Relaxed surfaces of AgPbSc6 (P-6m2)

Miller indices refer to the conventional cell with roughly a = 6.4 Å, c = 5.2 Å. A slab's termination, or an adsorbate's site, needn't be the most stable one. Unless it was free, the lattice is the bulk crystal's, which may come from another functional.

A (10-10) slab (2 Ag, 2 Pb and 12 Sc atoms, net moment 3.5 μB), relaxed in r2SCAN with the first 8 atoms held:
16
Lattice="5.2317 0 0 0 6.3325 0 0 0 24.1004" pbc="T T F"
Sc 2.616 1.621 10.258
Sc 2.616 4.711 10.258
Sc 0 0 11.166
Ag 0 3.166 11.15
Sc 2.616 3.166 12.934
Pb 2.616 0 12.978
Sc 0 1.569 13.884
Sc 0 4.763 13.884
Sc 2.616 0 7.42
Pb 2.616 3.166 7.472
Sc 0 1.604 8.392
Sc 0 4.729 8.392
Sc 2.616 1.581 15.766
Sc 2.616 4.751 15.766
Ag 0 0 16.23
Sc 0 3.166 16.677

A (0001) slab (2 Ag, 2 Pb and 12 Sc atoms, net moment 6.5 μB), relaxed in r2SCAN with the first 8 atoms held:
16
Lattice="6.3325 0 0 -3.1663 5.4841 0 0 0 22.7475" pbc="T T F"
Sc 1.597 0.922 10.066
Sc 4.735 0.922 10.066
Sc 3.166 3.64 10.066
Ag 0 3.656 10.066
Pb 3.166 1.828 12.682
Sc 0 1.872 12.682
Sc -1.545 4.548 12.682
Sc 1.545 4.548 12.682
Pb 3.166 1.828 7.403
Sc 0 1.839 7.522
Sc -1.573 4.564 7.522
Sc 1.573 4.564 7.522
Ag 0 3.656 15.017
Sc 1.608 0.928 15.312
Sc 4.725 0.928 15.312
Sc 3.166 3.628 15.312

A (20-21) slab (5 Ag, 5 Pb and 30 Sc atoms, net moment 18.8 μB), relaxed in r2SCAN with the first 8 atoms held:
40
Lattice="6.3325 0 0 3.1663 11.8135 0 0 0 25.0462" pbc="T T F"
Ag 3.166 3.785 12.315
Sc 6.333 3.778 12.329
Sc 4.735 9.696 12.307
Sc 7.93 9.696 12.307
Sc 3.166 0.64 12.68
Pb 6.333 0.62 12.719
Sc 4.711 6.516 12.739
Sc 7.954 6.516 12.739
Sc 1.61 0.462 7.533
Sc 4.723 0.462 7.533
Sc 3.166 6.191 7.473
Sc 6.333 3.359 7.742
Pb 3.166 3.144 7.759
Ag 6.333 6.431 7.845
Sc 4.749 9.061 7.848
Sc 7.916 9.061 7.848
Sc 1.622 5.039 9.919
Sc 4.71 5.039 9.919
Sc 3.166 10.917 9.887
Ag 6.333 10.953 9.862
Sc 1.607 1.881 10.283
Sc 4.725 1.881 10.283
Pb 3.166 7.796 10.26
Sc 6.333 7.859 10.261
Ag 3.166 8.424 14.708
Sc 6.333 8.392 14.706
Sc 1.591 2.505 14.763
Sc 4.742 2.505 14.763
Sc 3.166 5.273 15.138
Pb 6.333 5.272 15.214
Sc 4.71 11.08 15.17
Sc 7.955 11.08 15.17
Ag 6.333 1.339 16.882
Sc 4.696 7.295 17.078
Sc 7.969 7.295 17.078
Sc 3.166 1.071 17.273
Sc 1.569 3.928 17.558
Sc 4.764 3.928 17.558
Pb 6.333 9.831 17.6
Sc 3.166 10.264 17.72

A (30-31) slab (6 Ag, 6 Pb and 36 Sc atoms, net moment 19.9 μB), relaxed in r2SCAN with the first 16 atoms held:
48
Lattice="6.3325 0 0 3.1663 16.6256 0 0 0 24.4538" pbc="T T F"
Sc 1.597 5.243 10.935
Sc 4.735 5.243 10.935
Pb 3.166 8.011 10.943
Sc 6.333 8.026 10.901
Sc 1.621 2.161 11.827
Sc 4.711 2.161 11.827
Sc 3.166 16.017 11.821
Ag 6.333 16.023 11.806
Sc 6.333 12.965 12.627
Sc 4.735 10.182 12.661
Sc 7.93 10.182 12.661
Pb 3.166 12.95 12.669
Ag 3.166 4.336 13.532
Sc 6.333 4.331 13.547
Sc 1.621 7.1 13.552
Sc 4.711 7.1 13.552
Sc 3.166 14.795 7.472
Pb 6.333 14.787 7.482
Sc 4.792 12.046 7.583
Sc 7.873 12.046 7.583
Sc 3.166 6.034 8.366
Sc 4.75 8.918 8.359
Sc 7.915 8.918 8.359
Ag 6.333 6.311 8.687
Pb 3.166 3.058 9.146
Sc 6.333 3.248 9.055
Sc 1.584 0.358 9.191
Sc 4.749 0.358 9.191
Sc 3.166 11.061 10.09
Ag 6.333 11.064 10.084
Sc 4.792 13.882 10.114
Sc 7.873 13.882 10.114
Sc 3.166 1.332 14.377
Sc 4.76 15.138 14.359
Sc 7.905 15.138 14.359
Pb 6.333 1.315 14.45
Ag 3.166 9.372 14.957
Sc 4.746 11.995 15.303
Sc 7.919 11.995 15.303
Sc 6.333 9.158 15.391
Sc 1.637 3.593 16.045
Sc 4.696 3.593 16.045
Pb 6.333 6.191 16.158
Sc 3.166 6.612 16.189
Ag 3.166 14.354 16.578
Sc 1.579 0.378 16.964
Sc 4.754 0.378 16.964
Sc 6.333 14.214 16.961
